Relaxed structures from a DFT study of interstitial H in amorphous In-Ga-Zn oxide (In:Ga:Zn = 3:1:1)

They can include metastable forms and reference structures, such as a clean host or a free molecule. Learned potentials proposed many of the starting structures, and made any amorphous part.

A periodic cell (Ga14HIn42O98Zn14, charge -1), relaxed in r2SCAN:
169
Lattice="13.0071 0 0 0 13.0071 0 0 0 13.0071" pbc="T T T"
O 3.139 5.792 0.004
O 3.689 11.302 0.201
O 8.136 8.365 0.273
O 6.433 10.539 0.321
O 10.308 5.703 0.505
Ga 4.995 6.016 0.493
Ga 11.611 7.042 0.635
Zn 11.521 10.367 0.608
O 6.908 5.509 0.714
Ga 1.795 6.864 0.67
Zn 8.411 10.336 0.693
O 8.918 0.647 0.795
Ga 8.074 2.225 0.85
In 1.883 10.384 0.845
In 3.24 3.483 0.876
In 12.565 2.329 0.987
O 1.16 3.735 0.963
O 5.374 7.71 1.222
O 1.566 12.688 1.19
Ga 3.241 0.428 1.355
Ga 5.089 11.013 1.419
O 6.299 2.261 1.456
O 12.054 8.705 1.463
O 4.493 4.803 1.97
In 7.43 7.299 1.962
O 11.594 11.744 2.099
O 4.769 12.7 2.213
Zn 10.009 12.989 2.204
O 8.62 3.379 2.253
O 11.733 3.647 2.332
In 6.559 4.215 2.341
O 8.886 11.213 2.377
O 3.431 2.003 2.547
In 10.086 4.99 2.461
O 1.815 6.604 2.465
O 11.912 6.388 2.638
O 1.385 10.305 2.767
In 0.433 4.941 2.851
O 4.477 10.135 2.884
O 0.291 1.545 3.043
O 9.094 6.729 3.021
In 0.455 12.212 3.121
Ga 12.236 8.135 3.192
In 5.531 1.431 3.252
O 6.37 6.049 3.447
In 3.537 5.871 3.491
O 7.458 8.989 3.502
Zn 10.578 10.873 3.563
O 10.292 1.103 3.778
Ga 2.021 1.813 3.793
O 2.137 4.173 3.808
O 2.292 12.942 3.863
In 7.606 11.287 4.019
O 7.264 0.433 4.07
Zn 2.218 9.093 4.067
In 11.79 2.604 4.215
O 6.541 3.179 4.244
In 5.502 8.773 4.202
O 10.901 9.075 4.158
In 8.623 2.388 4.262
In 3.944 11.747 4.33
O 3.686 7.793 4.433
O 9.983 4.071 4.487
O 0.456 8.409 4.485
In 9.114 8.072 4.604
O 12.243 11.668 4.809
O 12.62 4.46 4.937
O 4.767 0.634 5.144
O 5.841 10.727 5.134
O 9.339 11.509 5.147
In 6.324 5.198 5.317
O 4.229 5.247 5.364
O 2.829 10.403 5.39
Zn 10.843 12.944 5.464
O 1.905 2.129 5.6
Ga 10.99 5.155 5.678
In 12.457 9.806 5.713
In 2.058 4.327 5.93
H 12.505 6.624 5.855
O 10.176 6.806 5.88
O 6.134 7.428 5.893
O 11.81 1.666 6.085
In 6.801 0.765 6.182
O 8.649 1.724 6.258
O 8.571 9.017 6.485
In 3.957 7.048 6.583
O 2.035 6.283 6.724
In 3.587 1.367 6.755
Ga 0.474 7.199 6.933
O 7.064 4.364 6.99
Zn 5.487 10.693 7.094
Zn 0.369 1.935 7.151
O 0.761 9.002 7.155
In 9.111 11.104 7.22
O 3.546 3.499 7.292
O 10.517 4.422 7.329
Ga 7.265 7.923 7.253
O 11.04 9.932 7.266
In 2.398 10.351 7.403
O 7.038 12.084 7.423
O 10.547 12.715 7.495
In 10.291 1.898 7.62
O 0.759 3.932 7.633
O 5.552 1.632 7.69
In 10.289 7.922 7.719
O 4.043 11.973 7.692
O 3.803 8.827 7.763
O 0.924 11.743 7.973
O 1.998 1.4 8.197
In 5.41 3.943 8.241
O 5.073 6.164 8.25
O 8.418 6.859 8.191
Zn 12.004 11.546 8.179
O 12.204 6.811 8.338
O 6.346 9.207 8.253
In 8.5 4.812 8.522
In 12.076 4.546 8.696
O 12.047 2.327 8.882
In 2.21 3.321 9.025
In 5.626 12.964 9.002
O 9.321 2.98 9.097
O 8.823 10.8 9.285
In 4.853 7.873 9.399
In 1.918 12.809 9.492
Ga 7.232 10.079 9.677
O 6.901 3.976 9.781
O 10.29 8.427 9.772
O 4.132 3.396 9.887
O 3.023 6.96 10.139
O 11.945 11.128 10.075
O 5.954 11.266 10.18
O 3.874 0.201 10.351
In 12.097 7.393 10.414
In 8.227 2.047 10.518
Zn 10.249 10.345 10.518
O 2.184 10.884 10.463
O 6.439 1.093 10.642
O 11.823 5.321 10.594
O 0.758 8.618 10.571
O 7.261 8.586 10.734
O 9.88 0.771 10.775
In 11.8 1.597 10.834
O 1.723 4.253 10.787
Ga 0.405 10.404 10.803
O 0.669 0.647 10.904
O 8.863 5.638 10.911
In 3.648 5.186 11.02
O 4.318 9.111 11.107
Ga 2.51 8.362 11.164
In 4.156 11.252 11.191
In 4.724 1.99 11.381
In 9.079 7.646 11.443
O 5.5 6.461 11.613
In 7.015 4.861 11.676
Zn 10.333 4.643 11.883
Zn 0.267 4.594 11.979
O 11.035 7.99 12.141
O 11.792 3.259 12.18
O 8.275 3.181 12.292
O 4.888 3.905 12.377
In 6.043 8.606 12.438
Zn 9.985 12.812 12.415
O 9.94 10.852 12.478
O 0.223 10.805 12.612
Zn 0.49 12.798 12.597
O 3.409 1.571 12.927
O 0.215 6.349 12.911
O 11.809 0.672 12.987
O 2.3 8.511 13.003

A periodic cell (Ga14HIn42O98Zn14, charge -1), relaxed in HSE06:
169
Lattice="13.0071 0 0 0 13.0071 0 0 0 13.0071" pbc="T T T"
O 3.153 5.806 0.016
O 2.291 8.51 0.001
O 3.704 11.273 0.175
O 8.147 8.351 0.288
O 6.433 10.523 0.322
O 10.338 5.694 0.528
Ga 5.011 6.006 0.502
Ga 11.622 7.04 0.629
Zn 11.528 10.376 0.607
O 6.909 5.487 0.724
Ga 1.804 6.862 0.684
Zn 8.408 10.335 0.692
O 8.925 0.655 0.802
In 1.9 10.398 0.82
Ga 8.058 2.219 0.857
In 3.246 3.484 0.891
In 12.574 2.364 0.996
O 1.177 3.734 0.999
O 5.401 7.7 1.215
O 1.579 12.694 1.182
Ga 3.237 0.451 1.363
Ga 5.09 11.024 1.405
O 6.296 2.249 1.488
O 12.011 8.699 1.466
O 4.49 4.806 1.986
In 7.439 7.283 1.965
O 11.588 11.746 2.104
O 4.757 12.71 2.198
Zn 9.994 12.99 2.222
O 8.617 3.373 2.253
In 6.556 4.2 2.345
O 11.737 3.65 2.354
O 8.872 11.212 2.394
In 10.083 4.984 2.468
O 1.81 6.608 2.47
O 3.411 2.004 2.57
O 11.916 6.384 2.651
O 1.414 10.322 2.733
In 0.422 4.953 2.881
O 4.514 10.162 2.889
O 9.1 6.722 3.024
O 0.279 1.542 3.064
In 0.451 12.192 3.107
Ga 12.211 8.13 3.189
In 5.528 1.42 3.267
O 6.412 6.016 3.446
In 3.516 5.875 3.489
O 7.459 8.967 3.514
Zn 10.568 10.858 3.56
O 10.281 1.109 3.792
Ga 2.004 1.771 3.807
O 2.114 4.229 3.848
O 2.274 12.917 3.871
In 7.609 11.283 4.035
O 7.243 0.415 4.09
Zn 2.22 9.105 4.052
In 11.777 2.602 4.226
O 6.537 3.162 4.241
In 5.508 8.789 4.205
O 10.879 9.062 4.159
In 8.611 2.384 4.266
In 3.947 11.749 4.32
O 3.705 7.797 4.409
O 0.445 8.456 4.446
O 9.956 4.061 4.486
In 9.102 8.056 4.608
O 12.241 11.651 4.797
O 12.571 4.46 4.957
O 4.747 0.626 5.144
O 5.858 10.724 5.134
O 9.333 11.496 5.159
In 6.305 5.192 5.303
O 4.226 5.262 5.352
O 2.864 10.399 5.379
Zn 10.851 12.933 5.462
O 1.924 2.146 5.601
Ga 10.948 5.142 5.68
In 12.433 9.791 5.699
H 12.512 6.689 5.819
In 2.075 4.343 5.947
O 10.172 6.802 5.878
O 6.131 7.43 5.885
O 11.808 1.668 6.096
In 6.804 0.758 6.192
O 8.647 1.709 6.248
O 8.564 8.995 6.498
In 3.956 7.057 6.554
In 3.598 1.408 6.748
O 2.036 6.296 6.717
Ga 0.478 7.22 6.92
O 7.029 4.363 6.971
O 0.764 9.024 7.124
Zn 5.507 10.704 7.093
Zn 0.373 1.958 7.155
In 9.119 11.088 7.22
O 3.556 3.521 7.301
Ga 7.251 7.905 7.262
O 11.035 9.91 7.254
O 10.498 4.449 7.352
In 2.402 10.364 7.375
O 7.043 12.087 7.427
O 10.556 12.694 7.492
In 10.287 1.852 7.624
O 0.778 3.938 7.649
O 5.539 1.614 7.675
In 10.271 7.908 7.713
O 3.767 8.812 7.744
O 4.053 11.934 7.717
O 0.944 11.747 7.975
O 2.018 1.413 8.198
O 5.066 6.191 8.226
O 8.413 6.828 8.174
Zn 12.021 11.513 8.177
In 5.406 3.987 8.255
O 12.205 6.822 8.317
O 6.33 9.184 8.27
In 8.486 4.78 8.467
In 12.082 4.561 8.672
O 12.015 2.358 8.888
O 9.23 2.919 9.023
In 2.231 3.327 9.029
In 5.606 12.964 8.999
O 8.812 10.787 9.271
In 4.794 7.883 9.364
In 1.923 12.817 9.487
Ga 7.22 10.078 9.679
O 6.903 4.044 9.77
O 10.283 8.412 9.761
O 4.148 3.407 9.888
O 11.954 11.078 10.063
O 3.029 6.932 10.162
O 5.951 11.274 10.18
O 3.87 0.2 10.355
In 12.097 7.41 10.381
In 8.226 2.034 10.522
Zn 10.241 10.344 10.509
O 2.179 10.909 10.471
O 6.423 1.12 10.608
O 11.869 5.34 10.565
O 0.772 8.609 10.577
O 9.903 0.808 10.793
In 11.816 1.628 10.841
O 1.758 4.228 10.798
O 7.298 8.619 10.769
Ga 0.42 10.395 10.806
O 0.647 0.633 10.88
O 8.887 5.647 10.96
In 3.663 5.173 11.05
O 4.316 9.095 11.09
Ga 2.514 8.332 11.183
In 4.15 11.238 11.17
In 4.72 1.993 11.38
In 9.088 7.652 11.454
O 5.515 6.444 11.634
In 7.041 4.874 11.678
Zn 10.393 4.699 11.876
Zn 0.296 4.614 11.964
O 11.049 7.959 12.118
O 11.82 3.282 12.174
O 8.201 3.145 12.285
O 4.863 3.893 12.392
In 6.055 8.593 12.438
Zn 10.003 12.833 12.425
O 9.943 10.864 12.476
O 0.232 10.808 12.61
Zn 0.49 12.807 12.592
O 3.425 1.583 12.939
O 0.229 6.345 12.93
O 11.835 0.714 13.002

A periodic cell (Ga14HIn42O98Zn14, charge +1), relaxed in r2SCAN:
169
Lattice="13.0071 0 0 0 13.0071 0 0 0 13.0071" pbc="T T T"
O 3.166 5.783 0.021
O 2.329 8.496 0.018
O 3.688 11.263 0.2
O 8.176 8.34 0.267
O 6.448 10.513 0.315
O 10.319 5.716 0.495
Ga 5.006 6.037 0.539
Ga 11.63 7.05 0.627
Zn 11.577 10.306 0.629
O 9.004 0.686 0.71
Ga 1.824 6.853 0.695
Zn 8.428 10.324 0.687
O 6.93 5.494 0.759
Ga 8.078 2.217 0.878
In 3.256 3.456 0.879
In 12.584 2.357 1.008
O 1.179 3.743 0.97
In 1.914 10.322 0.964
O 5.408 7.728 1.236
O 1.609 12.584 1.248
Ga 3.268 0.383 1.35
Ga 5.096 10.977 1.409
O 6.308 2.241 1.475
O 12.05 8.656 1.528
O 4.496 4.784 1.981
In 7.464 7.306 1.97
O 11.572 11.757 2.063
Zn 9.958 0.004 2.224
O 4.787 12.666 2.216
O 8.632 3.384 2.252
O 11.751 3.659 2.371
In 6.556 4.201 2.368
O 8.857 11.253 2.367
In 10.094 4.997 2.458
O 1.816 6.65 2.5
O 3.414 1.964 2.551
O 11.906 6.366 2.683
In 0.445 4.963 2.814
O 1.173 10.117 2.845
O 4.398 10.105 2.848
O 0.268 1.529 3.035
O 9.105 6.723 3.067
In 0.414 12.181 3.115
In 5.515 1.412 3.256
Ga 12.24 8.09 3.28
O 6.374 6.07 3.43
In 3.527 5.835 3.517
O 7.473 9.004 3.499
Zn 10.546 10.905 3.532
O 10.289 1.124 3.776
Ga 1.999 1.737 3.779
O 2.106 4.183 3.8
O 2.252 12.876 3.874
In 7.584 11.29 4.022
O 7.251 0.434 4.074
In 5.49 8.753 4.142
In 11.807 2.622 4.243
Zn 2.12 8.998 4.151
O 10.942 9.14 4.162
In 8.611 2.382 4.26
O 6.543 3.177 4.259
In 3.919 11.704 4.329
O 3.664 7.785 4.419
O 9.97 4.063 4.49
In 9.159 8.099 4.602
O 0.33 8.148 4.815
O 12.195 11.729 4.8
O 12.605 4.55 5.048
O 4.721 0.615 5.128
O 5.803 10.709 5.107
O 9.319 11.514 5.15
In 6.363 5.242 5.297
O 4.275 5.246 5.375
O 2.739 10.388 5.373
Zn 10.784 12.991 5.474
O 1.814 2.101 5.569
Ga 10.904 5.117 5.703
In 12.41 9.925 5.747
O 10.449 6.888 5.805
In 1.862 4.309 5.891
O 6.13 7.456 5.867
O 11.761 1.715 6.116
In 6.765 0.808 6.168
O 8.635 1.719 6.25
O 1.937 6.331 6.501
In 3.929 7.052 6.515
O 8.589 8.995 6.474
In 3.528 1.41 6.7
Ga 0.541 7.406 6.792
O 7.031 4.372 6.994
Zn 5.5 10.713 7.071
Zn 0.325 1.875 7.191
O 3.406 3.543 7.227
Ga 7.248 7.933 7.239
O 0.706 9.157 7.228
In 9.101 11.136 7.226
O 11.007 9.983 7.292
O 10.407 4.412 7.376
In 2.402 10.429 7.405
O 7.019 12.114 7.41
O 10.531 12.74 7.514
O 5.472 1.677 7.632
In 10.221 1.896 7.666
O 0.725 3.911 7.656
In 10.279 7.952 7.669
O 3.733 8.812 7.709
O 4.042 11.948 7.709
O 0.906 11.839 7.94
O 12.249 6.813 8.031
In 5.249 4.045 8.056
O 8.432 6.821 8.093
O 1.988 1.419 8.198
O 5.025 6.204 8.19
Zn 12 11.594 8.226
O 6.331 9.222 8.254
In 8.49 4.781 8.51
In 12.063 4.574 8.637
O 11.97 2.364 8.91
In 5.631 0 8.966
In 2.187 3.332 9.039
O 9.072 2.853 9.126
In 4.787 7.917 9.326
O 8.831 10.791 9.286
In 1.968 12.813 9.472
O 6.717 4.132 9.746
O 10.329 8.391 9.722
Ga 7.228 10.094 9.69
H 6.697 3.152 9.831
O 4.144 3.416 9.816
O 11.99 11.085 10.097
O 3.047 6.932 10.154
O 6.009 11.345 10.212
In 12.143 7.446 10.313
O 3.93 0.211 10.35
O 6.478 1.385 10.422
O 2.223 10.894 10.413
O 11.879 5.398 10.508
Zn 10.269 10.353 10.512
O 0.813 8.609 10.557
In 8.477 1.718 10.726
O 7.318 8.592 10.728
O 10.118 0.557 10.782
O 1.772 4.219 10.836
Ga 0.465 10.397 10.831
O 0.78 0.646 10.933
In 11.941 1.608 10.858
O 8.863 5.599 10.879
In 3.703 5.169 11.035
O 4.347 9.099 11.087
Ga 2.548 8.328 11.196
In 4.181 11.24 11.192
In 4.682 1.988 11.351
In 9.123 7.635 11.433
O 5.541 6.428 11.665
Zn 10.405 4.705 11.84
In 7.054 4.843 11.761
Zn 0.312 4.617 11.986
O 11.093 7.971 12.098
O 11.809 3.302 12.161
O 8.23 3.11 12.267
O 4.908 3.854 12.362
In 6.082 8.574 12.42
O 9.993 10.792 12.496
Zn 10.226 12.723 12.525
O 0.292 10.767 12.647
Zn 0.6 12.761 12.614
O 3.402 1.536 12.93
O 11.941 0.695 12.981
O 0.237 6.322 12.966

A periodic cell (Ga14HIn42O98Zn14, charge +1), relaxed in HSE06:
169
Lattice="13.0071 0 0 0 13.0071 0 0 0 13.0071" pbc="T T T"
O 3.182 5.795 0.031
O 2.316 8.499 0.013
O 3.7 11.235 0.18
O 8.183 8.328 0.278
O 6.45 10.499 0.317
O 10.355 5.704 0.516
Ga 5.024 6.028 0.547
Ga 11.642 7.048 0.621
Zn 11.58 10.307 0.633
O 9.003 0.688 0.735
Ga 1.837 6.857 0.699
Zn 8.425 10.325 0.689
O 6.932 5.475 0.764
Ga 8.074 2.215 0.883
In 3.272 3.455 0.891
In 1.924 10.339 0.933
In 12.589 2.376 1.009
O 1.198 3.731 0.992
O 5.435 7.717 1.23
O 1.621 12.592 1.23
Ga 3.264 0.407 1.356
Ga 5.101 10.992 1.397
O 6.315 2.236 1.503
O 12.02 8.643 1.541
O 4.5 4.79 1.995
In 7.478 7.294 1.973
O 11.569 11.755 2.072
Zn 9.951 0.002 2.245
O 4.781 12.681 2.196
O 8.637 3.381 2.254
O 11.76 3.653 2.382
In 6.561 4.189 2.371
O 8.85 11.246 2.389
In 10.101 4.993 2.466
O 1.819 6.647 2.495
O 3.401 1.967 2.565
O 11.919 6.344 2.707
In 0.453 4.958 2.795
O 1.208 10.136 2.808
O 4.445 10.135 2.859
O 0.26 1.525 3.044
O 9.132 6.734 3.053
In 0.416 12.162 3.101
In 5.52 1.402 3.266
Ga 12.212 8.066 3.287
O 6.444 6.032 3.429
In 3.508 5.837 3.514
O 7.472 8.983 3.515
Zn 10.541 10.883 3.529
O 10.28 1.129 3.796
Ga 1.986 1.707 3.782
O 2.087 4.226 3.824
O 2.242 12.859 3.864
In 7.593 11.289 4.043
O 7.235 0.419 4.101
Zn 2.122 9.011 4.138
In 11.802 2.616 4.248
In 5.496 8.774 4.153
O 10.92 9.12 4.167
In 8.61 2.386 4.269
O 6.549 3.16 4.256
In 3.924 11.712 4.32
O 3.681 7.789 4.395
O 9.968 4.059 4.489
In 9.143 8.081 4.608
O 0.323 8.169 4.798
O 12.202 11.704 4.788
O 4.699 0.618 5.125
O 12.588 4.525 5.074
O 5.822 10.715 5.109
O 9.317 11.501 5.167
In 6.348 5.236 5.285
O 4.281 5.264 5.354
O 2.774 10.388 5.361
Zn 10.803 12.976 5.473
O 1.822 2.119 5.562
Ga 10.896 5.112 5.703
In 12.379 9.904 5.733
O 10.427 6.878 5.813
In 1.813 4.323 5.894
O 6.13 7.454 5.859
O 11.762 1.712 6.121
In 6.767 0.809 6.18
O 8.625 1.732 6.255
O 1.929 6.341 6.484
In 3.924 7.052 6.486
O 8.582 8.971 6.487
In 3.536 1.482 6.678
Ga 0.552 7.426 6.807
O 6.991 4.374 6.984
Zn 5.531 10.726 7.071
Zn 0.326 1.887 7.205
O 3.401 3.585 7.223
Ga 7.233 7.915 7.247
O 0.705 9.182 7.195
In 9.112 11.129 7.233
O 11.001 9.965 7.284
O 10.405 4.43 7.383
In 2.41 10.439 7.378
O 7.027 12.128 7.418
O 10.54 12.728 7.513
O 5.453 1.659 7.619
In 10.22 1.869 7.662
O 0.726 3.915 7.68
In 10.258 7.94 7.668
O 3.679 8.778 7.693
O 4.061 11.883 7.751
O 0.93 11.841 7.949
O 12.252 6.829 8.023
In 5.232 4.095 8.068
O 8.419 6.793 8.088
O 2.015 1.434 8.195
O 5.018 6.231 8.17
Zn 12.02 11.567 8.223
O 6.313 9.2 8.267
In 8.475 4.754 8.455
In 12.054 4.574 8.631
O 11.946 2.374 8.912
In 2.204 3.344 9.036
In 5.608 13.002 8.963
O 9.048 2.841 9.088
In 4.731 7.93 9.295
O 8.817 10.775 9.274
In 1.971 12.824 9.47
O 6.728 4.156 9.745
O 10.321 8.374 9.716
Ga 7.212 10.091 9.692
H 6.686 3.182 9.825
O 4.156 3.437 9.812
O 11.991 11.046 10.085
O 3.051 6.916 10.174
O 6 11.347 10.211
In 12.138 7.46 10.29
O 3.924 0.214 10.354
O 6.461 1.385 10.405
O 2.213 10.919 10.433
O 11.909 5.415 10.487
Zn 10.257 10.356 10.509
O 0.816 8.604 10.555
In 8.45 1.738 10.699
O 10.103 0.609 10.801
O 1.798 4.207 10.834
O 7.344 8.621 10.76
Ga 0.47 10.392 10.831
O 0.746 0.631 10.907
In 11.935 1.624 10.86
O 8.877 5.612 10.927
In 3.711 5.166 11.059
O 4.343 9.089 11.069
Ga 2.547 8.315 11.202
In 4.175 11.231 11.175
In 4.68 1.993 11.343
In 9.126 7.639 11.444
O 5.555 6.41 11.681
Zn 10.446 4.741 11.841
In 7.077 4.855 11.766
Zn 0.334 4.63 11.967
O 11.837 3.314 12.15
O 11.101 7.946 12.083
O 8.179 3.082 12.259
O 4.884 3.844 12.367
In 6.091 8.566 12.422
O 9.994 10.807 12.499
Zn 10.212 12.748 12.528
O 0.29 10.768 12.644
Zn 0.585 12.766 12.607
O 3.423 1.55 12.937
O 11.947 0.725 12.989
O 0.251 6.311 12.986

A periodic cell (Ga14HIn42O98Zn14, charge +1), relaxed in r2SCAN:
169
Lattice="13.0071 0 0 0 13.0071 0 0 0 13.0071" pbc="T T T"
O 3.174 5.778 0.008
O 2.299 8.453 0.018
O 8.172 8.327 0.231
O 3.654 11.23 0.225
O 6.443 10.489 0.309
O 10.327 5.696 0.463
Ga 5.018 5.991 0.53
Ga 11.643 7.026 0.612
Zn 11.546 10.301 0.6
O 6.942 5.462 0.741
Ga 1.802 6.8 0.687
Zn 8.431 10.314 0.663
O 8.927 0.6 0.769
Ga 8.075 2.173 0.853
In 3.266 3.413 0.893
In 12.605 2.349 0.971
O 1.2 3.728 0.979
In 1.866 10.28 0.951
O 5.425 7.683 1.25
O 1.569 12.555 1.236
Ga 3.24 0.335 1.371
Ga 5.088 10.945 1.401
O 6.303 2.218 1.473
O 12.091 8.652 1.484
In 7.482 7.255 1.939
O 4.505 4.765 1.988
O 11.617 11.726 2.059
O 8.632 3.336 2.242
O 4.783 12.625 2.22
Zn 10.053 12.995 2.169
O 11.759 3.629 2.345
O 8.916 11.184 2.346
In 6.574 4.171 2.355
In 10.102 4.95 2.415
O 1.795 6.619 2.494
O 3.438 1.931 2.561
O 11.929 6.361 2.631
O 4.414 10.058 2.841
In 0.438 4.93 2.889
O 1.177 10.084 2.856
O 9.138 6.692 3.006
O 0.308 1.518 3.054
In 0.442 12.173 3.12
In 5.533 1.371 3.248
Ga 12.312 8.08 3.233
In 3.518 5.831 3.483
O 6.4 6.022 3.46
O 7.503 8.947 3.466
Zn 10.584 10.886 3.52
O 10.325 1.09 3.765
Ga 2.034 1.721 3.8
O 2.139 4.156 3.824
O 2.297 12.846 3.857
O 7.294 0.395 4.035
In 7.636 11.24 3.977
In 5.527 8.703 4.095
Zn 2.152 8.995 4.148
O 11.007 9.119 4.126
In 8.635 2.336 4.238
In 11.819 2.605 4.224
O 6.547 3.147 4.271
In 3.962 11.664 4.309
O 3.685 7.768 4.391
O 9.952 4.042 4.462
In 9.225 8.069 4.531
O 0.376 8.1 4.8
O 12.243 11.7 4.804
O 12.586 4.54 4.983
O 4.796 0.551 5.131
O 5.857 10.665 5.066
O 9.352 11.507 5.13
In 6.299 5.122 5.297
O 4.213 5.251 5.386
O 2.813 10.346 5.389
Zn 10.835 12.961 5.451
O 1.949 2.062 5.599
Ga 10.91 5.108 5.654
In 12.443 9.881 5.723
O 10.475 6.886 5.764
In 2.182 4.263 5.936
O 6.094 7.419 5.896
In 6.847 0.657 6.137
O 11.823 1.684 6.089
O 8.633 1.727 6.255
O 8.639 9.002 6.382
In 3.938 7.121 6.491
O 2.009 6.312 6.553
In 3.589 1.219 6.749
Ga 0.588 7.375 6.771
Zn 5.527 10.673 7.022
Zn 0.406 1.883 7.147
O 6.934 4.57 7.133
Ga 7.321 7.969 7.148
O 0.758 9.137 7.195
In 9.146 11.1 7.209
O 3.64 3.39 7.29
O 10.467 4.449 7.338
O 11.043 9.948 7.271
In 2.42 10.441 7.416
O 7.072 12.007 7.41
O 10.564 12.717 7.49
In 10.296 1.881 7.621
O 0.862 3.9 7.594
In 10.332 7.915 7.641
O 4.078 11.973 7.619
O 5.608 1.496 7.668
O 3.784 8.829 7.742
H 5.94 5.944 7.93
O 0.929 11.842 7.934
O 12.292 6.797 7.997
O 8.453 6.849 8.059
O 2.029 1.374 8.215
O 6.38 9.196 8.202
Zn 12.03 11.569 8.199
In 5.507 3.545 8.29
O 5.064 6.203 8.282
In 12.153 4.548 8.558
In 8.543 4.825 8.603
O 12.075 2.344 8.857
In 2.268 3.284 9.025
In 5.654 12.873 9.021
O 9.292 2.931 9.079
O 8.863 10.738 9.278
In 4.865 8.009 9.379
In 1.894 12.821 9.542
O 10.349 8.349 9.701
Ga 7.268 10.036 9.666
O 6.917 3.961 9.806
O 4.172 3.3 9.916
O 3.142 6.913 10.11
O 12.008 11.04 10.064
O 5.931 11.162 10.166
In 12.15 7.394 10.318
O 3.9 0.144 10.354
O 11.896 5.351 10.443
O 2.206 10.864 10.371
In 8.274 1.977 10.542
O 0.834 8.548 10.538
Zn 10.3 10.305 10.507
O 6.46 1.058 10.609
O 7.259 8.509 10.682
O 9.944 0.731 10.761
In 11.836 1.615 10.821
O 1.793 4.256 10.763
Ga 0.471 10.336 10.811
O 8.902 5.599 10.856
O 0.674 0.633 10.969
In 3.732 5.132 11.037
Ga 2.551 8.236 11.205
O 4.319 9.072 11.155
In 4.132 11.206 11.219
In 4.745 1.901 11.432
In 9.126 7.616 11.416
In 7.056 4.811 11.713
O 5.546 6.397 11.666
Zn 10.42 4.673 11.817
Zn 0.326 4.598 11.92
O 11.84 3.298 12.135
O 11.092 7.966 12.089
O 8.267 3.125 12.295
O 4.893 3.823 12.407
In 6.082 8.549 12.433
Zn 10.032 12.778 12.407
O 9.978 10.813 12.459
O 0.271 10.734 12.618
Zn 0.459 12.73 12.646
O 3.397 1.482 12.949
O 0.236 6.306 12.894
O 11.824 0.697 13.005
